Relaxed point defects in Mg2InSc7TiTe14Se2 (R3m)

Each is one defect in a periodic cell, named by the atoms that it adds and removes. Nearby atoms may have rearranged, and its site needn't be the most stable one. Unless it was free, the lattice is the bulk crystal's, which may come from another functional.

One interstitial Cu atom (CuInMg2Sc7Se2Te14Ti, net moment 0.9 μB), relaxed in r2SCAN with the lattice free:
28
Lattice="4.203 7.2798 0 4.203 -7.2798 0 0 19.4127 -13.6806" pbc="T T T"
Te 4.204 17.035 -12.396
Te 2.127 20.689 -12.131
Te 6.28 20.689 -12.131
Te 4.204 24.287 -12.131
Cu 4.204 12.182 -11.21
Ti 4.204 21.888 -10.727
In 4.204 17.035 -9.612
Te 1.888 15.698 -8.791
Te 6.519 15.698 -8.791
Te 4.204 19.709 -8.791
Te 4.204 12.182 -8.61
Sc 4.204 9.757 -6.966
Sc 2.103 13.395 -6.966
Sc 6.304 13.395 -6.966
Se 4.204 7.329 -5.631
Te 2.169 11.007 -5.32
Te 6.238 11.007 -5.32
Te 4.204 14.531 -5.32
Mg 4.204 2.476 -4.163
Sc 4.204 12.182 -3.528
Mg 4.204 7.329 -3.05
Te 2.033 6.076 -1.831
Te 6.374 6.076 -1.831
Te 4.204 9.835 -1.831
Se 4.204 2.476 -1.613
Sc 4.204 0.185 -0.184
Sc 2.22 3.621 -0.184
Sc 6.187 3.621 -0.184
